Relaxed structures from a DFT study of In on Si's site at the 90° Shockley partial in Si (Fd-3m)

They can include metastable forms and reference structures, such as a clean host or a free molecule. Learned potentials proposed many of the starting structures, and made any amorphous part.

The defect in the dipole's cell (InSi575, net moment 0.7 μB), relaxed in r2SCAN:
576
Lattice="18.8602 -18.9094 0.0129 21.0645 18.9094 -0.0214 0 0 15.3992" pbc="T T T"
Si 19.643 -16.148 0.018
Si 21.831 -15.348 0.018
Si 15.074 -12.993 0.013
Si 21.737 -12.99 0.012
Si 17.294 -12.199 0.015
Si 23.922 -12.161 0.011
Si 10.549 -9.865 0.014
Si 17.264 -9.834 0.011
Si 23.898 -9.819 0.008
Si 19.488 -9.05 0.011
Si 19.519 -6.689 0.011
Si 26.126 -6.7 0.001
Si 8.26 -5.88 0.009
Si 15.068 -5.896 0.004
Si 21.747 -5.9 0.008
Si 28.338 -5.935 0.024
Si 28.381 -3.591 0.033
Si 15.165 -3.529 0.004
Si 21.852 -3.54 0.008
Si 3.681 -2.756 0.02
Si 17.438 -2.757 0.005
Si 24.087 -2.751 0
Si 17.733 -0.407 0.014
Si 1.082 0.397 0.031
Si 19.969 0.396 -0.004
Si 20.241 2.747 0.013
Si 34.059 2.711 0.032
Si 7.341 2.792 0
Si 13.742 2.895 0.016
Si 22.483 3.542 0.017
Si 15.951 3.605 0.007
Si 36.257 3.551 0.019
Si 29.367 5.824 0.008
Si 16.017 5.94 0.009
Si 22.619 5.902 0.003
Si 31.611 6.643 -0.004
Si 18.227 6.709 0.003
Si 24.868 6.672 -0.001
Si 24.896 9.044 0.002
Si 11.643 9.063 -0.01
Si 18.251 9.056 0.005
Si 13.85 9.824 0.024
Si 20.459 9.847 -0.002
Si 27.124 9.847 0.022
Si 20.424 12.204 -0.003
Si 27.1 12.218 0.006
Si 16.024 12.935 -0.007
Si 22.633 12.994 -0.005
Si 22.537 15.354 -0.007
Si 18.109 16.132 -0.007
Si 3.347 -0.396 0.081
Si 7.629 0.428 0.071
Si 29.357 3.42 0.07
Si 13.827 12.157 0.057
Si 30.598 -2.876 0.171
Si 13.347 0.613 0.262
Si 31.145 -0.645 0.696
Si 11.133 0.618 1.254
Si 33.351 -0.615 1.679
Si 11.718 -3.424 1.805
Si 10.575 2.868 1.759
Si 18.54 -15.342 1.949
Si 18.425 -12.985 1.938
Si 25.024 -12.958 1.922
Si 13.898 -12.255 1.936
Si 20.632 -12.196 1.936
Si 13.893 -9.862 1.928
Si 20.598 -9.839 1.932
Si 27.187 -9.819 1.907
Si 16.132 -9.062 1.938
Si 29.405 -9.096 1.926
Si 9.431 -9.042 1.94
Si 22.806 -9.04 1.934
Si 29.401 -6.777 1.934
Si 16.166 -6.685 1.94
Si 22.834 -6.689 1.932
Si 9.435 -6.637 1.929
Si 18.412 -5.906 1.936
Si 25.049 -5.908 1.926
Si 11.686 -5.824 1.868
Si 25.14 -3.555 1.928
Si 18.517 -3.542 1.94
Si 33.754 -2.906 1.936
Si 20.768 -2.751 1.93
Si 14.054 -2.701 1.908
Si 21.044 -0.399 1.913
Si 27.614 -0.427 1.881
Si 23.316 0.39 1.862
Si 37.715 0.402 1.921
Si 23.62 2.741 1.916
Si 4.08 2.762 1.931
Si 16.958 2.756 1.939
Si 32.739 3.384 1.931
Si 19.181 3.546 1.939
Si 25.919 3.486 1.907
Si 6.23 3.609 1.903
Si 12.708 3.731 1.919
Si 32.722 5.8 1.918
Si 19.298 5.901 1.929
Si 25.992 5.865 1.916
Si 12.734 6.038 1.93
Si 28.255 6.626 1.949
Si 14.95 6.738 1.933
Si 21.523 6.696 1.927
Si 8.342 6.768 1.862
Si 28.267 9.029 1.934
Si 14.955 9.065 1.944
Si 21.557 9.057 1.927
Si 17.155 9.845 1.93
Si 23.783 9.843 1.925
Si 17.12 12.187 1.931
Si 23.757 12.21 1.923
Si 19.312 12.987 1.924
Si 25.977 13.016 1.929
Si 19.213 15.338 1.918
Si 21.399 16.142 1.918
Si 21.084 18.502 1.929
Si 16.345 -16.144 1.951
Si 31.598 -6.022 2.026
Si 4.832 -3.529 1.951
Si 27.357 -2.784 1.959
Si 7.058 -2.705 1.956
Si 14.525 -0.373 2.01
Si 4.479 0.415 2
Si 16.742 0.401 1.962
Si 31.58 -3.701 2.1
Si 6.791 -0.339 2.106
Si 30.383 2.647 2.051
Si 29.811 0.337 2.331
Si 11.23 -0.341 3.461
Si 34.257 0.336 3.691
Si 9.468 3.684 3.695
Si 26.09 -9.068 3.839
Si 12.775 -9.032 3.845
Si 26.093 -6.74 3.85
Si 12.791 -6.632 3.823
Si 24.074 -2.758 3.848
Si 10.657 -2.648 3.752
Si 24.294 -0.402 3.822
Si 36.569 -0.416 3.791
Si 1.105 0.406 3.849
Si 26.514 0.368 3.775
Si 33.992 2.705 3.829
Si 13.677 2.783 3.826
Si 22.524 3.537 3.843
Si 36.217 3.532 3.837
Si 22.632 5.903 3.846
Si 9.449 6.008 3.764
Si 24.88 6.679 3.841
Si 24.913 9.057 3.844
Si 20.414 12.194 3.849
Si 27.147 12.253 3.845
Si 22.622 12.984 3.846
Si 22.52 15.342 3.842
Si 18.11 16.145 3.841
Si 19.662 -16.143 3.869
Si 21.844 -15.34 3.869
Si 15.066 -13.01 3.857
Si 21.736 -12.989 3.861
Si 17.289 -12.213 3.86
Si 23.928 -12.193 3.856
Si 10.547 -9.872 3.861
Si 17.262 -9.847 3.857
Si 23.891 -9.849 3.855
Si 19.487 -9.059 3.857
Si 19.52 -6.699 3.855
Si 28.308 -6.039 3.854
Si 15.053 -5.87 3.862
Si 21.744 -5.904 3.855
Si 8.322 -5.803 3.862
Si 28.33 -3.732 3.865
Si 34.819 -3.616 3.887
Si 15.126 -3.493 3.868
Si 21.848 -3.548 3.851
Si 8.31 -3.388 3.853
Si 3.655 -2.761 3.864
Si 17.419 -2.743 3.866
Si 3.335 -0.402 3.871
Si 17.72 -0.393 3.921
Si 13.425 0.426 3.9
Si 19.992 0.395 3.871
Si 20.27 2.748 3.853
Si 26.984 2.699 3.875
Si 7.295 2.894 3.856
Si 15.891 3.554 3.856
Si 29.355 5.821 3.91
Si 15.992 5.906 3.858
Si 31.608 6.631 3.852
Si 18.208 6.688 3.852
Si 11.642 6.773 3.852
Si 18.238 9.038 3.851
Si 11.638 9.092 3.859
Si 13.859 9.808 3.879
Si 20.446 9.838 3.851
Si 27.152 9.859 3.852
Si 13.845 12.129 3.912
Si 16.022 12.951 3.866
Si 30.466 -2.874 4.028
Si 29.324 3.42 3.982
Si 7.702 0.604 4.122
Si 29.906 -0.621 4.537
Si 9.905 0.608 5.123
Si 27.69 -0.615 5.527
Si 10.443 2.852 5.628
Si 11.708 -3.434 5.737
Si 33.41 -0.43 5.722
Si 37.7 0.395 5.71
Si 8.357 6.749 5.714
Si 21.103 18.51 5.744
Si 16.317 -16.153 5.78
Si 18.521 -15.355 5.787
Si 18.415 -12.995 5.788
Si 25.023 -12.943 5.795
Si 13.94 -12.208 5.782
Si 20.623 -12.206 5.787
Si 20.587 -9.85 5.784
Si 13.914 -9.831 5.769
Si 27.194 -9.827 5.759
Si 22.795 -9.059 5.778
Si 29.4 -9.065 5.794
Si 9.429 -9.048 5.787
Si 16.149 -9.048 5.78
Si 16.179 -6.68 5.776
Si 22.816 -6.712 5.781
Si 29.397 -6.743 5.802
Si 9.433 -6.646 5.783
Si 31.604 -6.009 5.842
Si 18.423 -5.905 5.779
Si 25.026 -5.943 5.775
Si 11.68 -5.832 5.761
Si 25.087 -3.607 5.778
Si 4.817 -3.545 5.777
Si 18.531 -3.546 5.778
Si 27.297 -2.898 5.77
Si 20.78 -2.751 5.778
Si 33.702 -2.794 5.787
Si 7.028 -2.706 5.769
Si 14.015 -2.696 5.816
Si 21.062 -0.401 5.789
Si 4.319 0.409 5.823
Si 16.582 0.406 5.843
Si 23.301 0.402 5.771
Si 16.945 2.749 5.779
Si 4.083 2.774 5.784
Si 23.597 2.753 5.78
Si 19.176 3.538 5.769
Si 25.876 3.523 5.784
Si 32.862 3.504 5.786
Si 6.239 3.631 5.801
Si 12.655 3.585 5.755
Si 12.703 5.93 5.762
Si 19.296 5.898 5.775
Si 25.976 5.891 5.779
Si 32.783 5.879 5.773
Si 14.916 6.693 5.785
Si 21.524 6.687 5.771
Si 28.232 6.663 5.809
Si 14.939 9.032 5.802
Si 21.557 9.049 5.771
Si 28.257 9.051 5.784
Si 17.146 9.814 5.778
Si 23.783 9.832 5.77
Si 17.122 12.156 5.777
Si 23.752 12.199 5.767
Si 19.307 12.986 5.773
Si 25.97 13.002 5.764
Si 19.215 15.344 5.768
Si 21.405 16.146 5.768
Si 31.579 -3.688 5.896
Si 6.527 -0.372 5.883
Si 14.261 -0.334 5.945
Si 30.631 2.68 5.87
Si 31.225 0.369 6.183
Si 9.813 -0.372 7.308
Si 26.774 0.33 7.544
Si 10.409 -2.679 7.595
Si 24.45 -0.41 7.641
Si 34.517 0.371 7.61
Si 9.465 3.677 7.588
Si 9.441 6 7.641
Si 19.643 -16.148 7.718
Si 21.831 -15.348 7.719
Si 15.075 -12.992 7.712
Si 21.737 -12.989 7.712
Si 17.295 -12.199 7.714
Si 23.923 -12.161 7.711
Si 10.549 -9.865 7.714
Si 17.263 -9.834 7.71
Si 23.898 -9.819 7.707
Si 12.784 -9.052 7.696
Si 19.488 -9.05 7.709
Si 26.106 -9.038 7.685
Si 12.813 -6.666 7.673
Si 19.519 -6.689 7.71
Si 26.126 -6.699 7.7
Si 8.26 -5.88 7.706
Si 15.068 -5.896 7.703
Si 21.746 -5.901 7.707
Si 28.338 -5.933 7.723
Si 28.383 -3.588 7.732
Si 34.805 -3.632 7.689
Si 8.186 -3.507 7.696
Si 15.165 -3.53 7.702
Si 21.851 -3.541 7.708
Si 3.681 -2.756 7.719
Si 17.437 -2.757 7.702
Si 24.086 -2.753 7.701
Si 17.732 -0.407 7.709
Si 36.724 -0.412 7.666
Si 1.082 0.397 7.731
Si 19.967 0.396 7.69
Si 20.24 2.747 7.696
Si 27.024 2.692 7.674
Si 34.051 2.713 7.702
Si 7.341 2.792 7.702
Si 13.742 2.895 7.715
Si 29.345 3.421 7.723
Si 22.481 3.543 7.691
Si 15.951 3.604 7.706
Si 36.25 3.552 7.691
Si 29.362 5.827 7.722
Si 16.017 5.939 7.709
Si 22.617 5.902 7.7
Si 31.609 6.642 7.698
Si 11.646 6.741 7.683
Si 18.228 6.708 7.702
Si 24.866 6.674 7.708
Si 24.895 9.045 7.7
Si 11.643 9.064 7.691
Si 18.251 9.055 7.705
Si 13.85 9.825 7.726
Si 20.459 9.847 7.698
Si 27.123 9.85 7.7
Si 20.424 12.204 7.697
Si 27.1 12.22 7.692
Si 16.021 12.941 7.691
Si 22.633 12.994 7.694
Si 22.537 15.354 7.693
Si 18.104 16.133 7.691
Si 3.347 -0.396 7.781
Si 7.63 0.429 7.771
Si 13.826 12.158 7.76
Si 30.599 -2.867 7.853
Si 13.347 0.613 7.961
Si 31.128 -0.623 8.366
Si 11.134 0.618 8.953
Si 33.334 -0.602 9.37
Si 11.72 -3.421 9.504
Si 10.577 2.869 9.459
Si 16.327 -16.145 9.642
Si 18.528 -15.345 9.644
Si 18.421 -12.987 9.637
Si 25.024 -12.957 9.622
Si 13.894 -12.255 9.635
Si 20.629 -12.198 9.635
Si 13.894 -9.86 9.628
Si 20.596 -9.841 9.632
Si 27.187 -9.817 9.607
Si 16.132 -9.062 9.636
Si 29.405 -9.093 9.627
Si 9.432 -9.036 9.639
Si 22.805 -9.042 9.633
Si 29.4 -6.773 9.634
Si 16.166 -6.684 9.639
Si 22.833 -6.691 9.631
Si 9.437 -6.632 9.627
Si 18.411 -5.907 9.635
Si 25.049 -5.909 9.625
Si 11.688 -5.819 9.567
Si 25.14 -3.556 9.628
Si 4.833 -3.532 9.648
Si 18.514 -3.543 9.638
Si 33.746 -2.893 9.632
Si 20.763 -2.753 9.628
Si 14.056 -2.699 9.607
Si 21.036 -0.4 9.608
Si 27.613 -0.422 9.592
Si 23.302 0.387 9.558
Si 37.708 0.403 9.618
Si 30.476 2.607 9.61
Si 23.585 2.743 9.595
Si 4.077 2.762 9.633
Si 16.963 2.755 9.635
Si 32.765 3.377 9.603
Si 19.188 3.545 9.631
Si 25.862 3.48 9.603
Si 6.228 3.609 9.604
Si 12.711 3.73 9.62
Si 32.72 5.8 9.62
Si 19.299 5.901 9.628
Si 25.993 5.863 9.622
Si 12.735 6.038 9.63
Si 14.951 6.738 9.634
Si 21.523 6.695 9.627
Si 28.246 6.671 9.645
Si 8.343 6.769 9.562
Si 14.955 9.066 9.646
Si 21.559 9.056 9.626
Si 28.258 9.056 9.615
Si 17.155 9.846 9.629
Si 23.784 9.844 9.624
Si 17.118 12.189 9.628
Si 23.757 12.211 9.622
Si 19.311 12.987 9.623
Si 25.98 13.011 9.624
Si 19.21 15.339 9.616
Si 21.397 16.143 9.616
Si 21.079 18.502 9.626
Si 31.594 -6.008 9.722
Si 27.358 -2.782 9.659
Si 7.058 -2.705 9.655
Si 14.528 -0.371 9.708
Si 4.479 0.414 9.7
Si 16.745 0.401 9.66
Si 31.57 -3.682 9.796
Si 6.791 -0.339 9.806
Si 29.818 0.345 10.023
Si 11.232 -0.341 11.16
Si 34.247 0.334 11.391
Si 9.469 3.684 11.395
Si 26.09 -9.066 11.539
Si 12.789 -9.01 11.544
Si 26.094 -6.738 11.55
Si 12.801 -6.616 11.523
Si 24.052 -2.784 11.547
Si 10.658 -2.648 11.452
Si 24.254 -0.441 11.518
Si 36.561 -0.416 11.488
Si 26.451 0.324 11.473
Si 1.103 0.405 11.547
Si 33.983 2.702 11.534
Si 13.684 2.783 11.526
Si 22.517 3.538 11.543
Si 36.208 3.528 11.536
Si 22.631 5.903 11.546
Si 9.45 6.009 11.464
Si 24.878 6.681 11.541
Si 31.62 6.675 11.549
Si 18.24 9.038 11.55
Si 24.914 9.059 11.543
Si 20.415 12.194 11.548
Si 27.146 12.255 11.545
Si 22.623 12.984 11.545
Si 22.519 15.342 11.541
Si 18.108 16.146 11.54
Si 19.65 -16.144 11.568
Si 21.836 -15.342 11.569
Si 15.06 -13.013 11.556
Si 21.734 -12.99 11.561
Si 17.284 -12.216 11.56
Si 23.927 -12.192 11.556
Si 17.259 -9.851 11.557
Si 10.57 -9.844 11.559
Si 23.89 -9.848 11.554
Si 19.483 -9.065 11.556
Si 19.514 -6.706 11.555
Si 28.309 -6.034 11.555
Si 15.059 -5.861 11.562
Si 21.736 -5.915 11.555
Si 8.323 -5.803 11.562
Si 28.333 -3.725 11.566
Si 21.832 -3.564 11.551
Si 34.817 -3.614 11.581
Si 15.13 -3.486 11.568
Si 8.311 -3.388 11.553
Si 3.656 -2.765 11.564
Si 17.421 -2.74 11.566
Si 3.334 -0.404 11.57
Si 17.722 -0.391 11.621
Si 13.428 0.426 11.6
Si 19.991 0.397 11.571
Si 26.824 2.632 11.564
Si 20.267 2.749 11.553
Si 7.295 2.894 11.555
Si 15.899 3.553 11.556
Si 15.994 5.906 11.558
Si 29.364 5.964 11.595
Si 18.21 6.687 11.552
Si 11.643 6.773 11.551
Si 11.638 9.093 11.558
Si 13.857 9.816 11.578
Si 20.449 9.836 11.551
Si 27.152 9.863 11.552
Si 13.841 12.139 11.61
Si 16.021 12.953 11.562
Si 30.464 -2.851 11.73
In 29.295 3.39 11.729
Si 7.702 0.603 11.821
Si 29.914 -0.593 12.248
Si 9.906 0.608 12.822
Si 27.686 -0.605 13.217
Si 10.446 2.852 13.327
Si 11.71 -3.432 13.438
Si 33.429 -0.45 13.431
Si 37.696 0.394 13.408
Si 8.357 6.75 13.413
Si 21.101 18.51 13.444
Si 16.303 -16.154 13.487
Si 18.511 -15.357 13.491
Si 18.411 -12.997 13.488
Si 25.022 -12.943 13.495
Si 13.936 -12.208 13.482
Si 20.621 -12.208 13.487
Si 20.586 -9.851 13.484
Si 13.916 -9.829 13.468
Si 27.194 -9.826 13.459
Si 22.794 -9.06 13.479
Si 29.4 -9.064 13.493
Si 9.431 -9.043 13.487
Si 16.15 -9.048 13.48
Si 16.179 -6.679 13.477
Si 22.815 -6.713 13.481
Si 29.397 -6.742 13.502
Si 9.435 -6.643 13.485
Si 31.602 -5.998 13.543
Si 18.423 -5.906 13.48
Si 25.027 -5.942 13.476
Si 11.682 -5.828 13.462
Si 25.089 -3.606 13.478
Si 4.818 -3.548 13.48
Si 18.528 -3.547 13.479
Si 27.3 -2.89 13.471
Si 20.776 -2.753 13.479
Si 33.713 -2.807 13.492
Si 7.029 -2.707 13.469
Si 14.017 -2.694 13.517
Si 21.057 -0.402 13.491
Si 4.318 0.408 13.521
Si 16.586 0.407 13.544
Si 23.292 0.4 13.471
Si 16.951 2.75 13.483
Si 4.081 2.774 13.481
Si 23.567 2.756 13.498
Si 19.184 3.538 13.476
Si 25.828 3.514 13.485
Si 32.898 3.501 13.521
Si 6.238 3.631 13.499
Si 12.658 3.584 13.453
Si 12.704 5.929 13.461
Si 19.297 5.898 13.476
Si 25.98 5.886 13.47
Si 32.779 5.879 13.47
Si 14.917 6.694 13.483
Si 21.525 6.686 13.472
Si 28.229 6.697 13.508
Si 14.938 9.034 13.498
Si 21.559 9.048 13.473
Si 28.25 9.073 13.501
Si 17.147 9.814 13.476
Si 23.785 9.832 13.47
Si 17.122 12.156 13.473
Si 23.752 12.199 13.467
Si 19.308 12.986 13.471
Si 25.973 12.996 13.469
Si 19.215 15.344 13.467
Si 21.405 16.146 13.467
Si 31.578 -3.675 13.599
Si 6.526 -0.373 13.582
Si 14.264 -0.333 13.646
Si 30.735 2.613 13.714
Si 31.259 0.326 13.93
Si 9.813 -0.372 15.008
Si 26.774 0.335 15.235
Si 10.409 -2.679 15.295
Si 24.451 -0.408 15.337
Si 34.526 0.368 15.317
Si 9.464 3.677 15.285
Si 9.441 6 15.34
Si 12.784 -9.052 15.395
Si 26.105 -9.039 15.385
Si 12.814 -6.666 15.373
Si 34.813 -3.642 15.392
Si 8.186 -3.507 15.397
Si 36.732 -0.413 15.37
Si 27.032 2.696 15.354
Si 11.646 6.741 15.381
